Relaxed crystal structures

Cu5O4 (Cmmm), relaxed in r2SCAN+U:
{"group": "Cmmm", "cell": {"a": 5.405, "b": 12.864, "c": 2.909}, "sites": [["Cu", "2a", 0, 0, 0], ["Cu", "4j", 0, 0.3995, 0.5], ["Cu", "4e", 0.25, 0.25, 0], ["O", "8p", 0.2588, 0.1054, 0]]}

Cu5O4 (C2/m), relaxed in r2SCAN+U:
{"group": "C2/m", "cell": {"a": 12.829, "b": 5.411, "c": 2.911, "beta": 94.38}, "sites": [["Cu", "2a", 0, 0, 0], ["Cu", "4i", 0.4003, 0, 0.5491], ["Cu", "4e", 0.25, 0.25, 0], ["O", "8j", 0.1045, 0.2588, -0.0457]]}

Cu5O4 (P4/mbm), relaxed in r2SCAN+U:
{"group": "P4/mbm", "cell": {"a": 8.279, "c": 2.9}, "sites": [["Cu", "2a", 0, 0, 0], ["Cu", "4h", 0.33, 0.83, 0.5], ["Cu", "4g", 0.1211, 0.6211, 0], ["O", "8i", 0.0471, 0.2291, 0]]}

Cu5O4 (Cmmm), relaxed in r2SCAN+U:
{"group": "Cmmm", "cell": {"a": 10.838, "b": 6.409, "c": 2.912}, "sites": [["Cu", "2a", 0, 0, 0], ["Cu", "4f", 0.25, 0.25, 0.5], ["Cu", "4g", 0.391, 0, 0], ["O", "8p", 0.1302, 0.2122, 0]]}

Cu5O4 (P2/m), relaxed in r2SCAN+U:
{"group": "P2/m", "cell": {"a": 5.368, "b": 6.416, "c": 2.897, "beta": 99.92}, "sites": [["Cu", "1a", 0, 0, 0], ["Cu", "2l", 0.5, 0.2063, 0.5], ["Cu", "2n", 0.2135, 0.5, -0.1029], ["O", "4o", 0.2521, 0.2112, -0.078]]}

Cu5O4 (P-1), relaxed in r2SCAN+U:
{"group": "P-1", "cell": {"a": 5.375, "b": 6.396, "c": 2.899, "alpha": 95.14, "beta": 100.15, "gamma": 89.97}, "sites": [["Cu", "1a", 0, 0, 0], ["Cu", "2i", 0.5, 0.2046, 0.4451], ["Cu", "2i", 0.2128, 0.4934, -0.1064], ["O", "2i", 0.2495, 0.2023, -0.1338], ["O", "2i", 0.2541, -0.2156, -0.0279]]}

Cu5O4 (P-1), relaxed in HSE06:
{"group": "P-1", "cell": {"a": 5.415, "b": 6.382, "c": 2.921, "alpha": 95.83, "beta": 97.18, "gamma": 90.09}, "sites": [["Cu", "1a", 0, 0, 0], ["Cu", "2i", 0.5015, 0.2038, 0.4374], ["Cu", "2i", 0.2239, 0.4939, -0.0724], ["O", "2i", 0.2561, 0.2028, -0.1156], ["O", "2i", 0.2572, -0.2146, 0.0022]]}

Cu5O4 (C2/m), relaxed in r2SCAN+U:
{"group": "C2/m", "cell": {"a": 10.688, "b": 6.41, "c": 2.911, "beta": 101.54}, "sites": [["Cu", "2a", 0, 0, 0], ["Cu", "4f", 0.25, 0.25, 0.5], ["Cu", "4i", 0.401, 0, 0.1315], ["O", "8j", 0.1265, 0.2121, -0.0857]]}
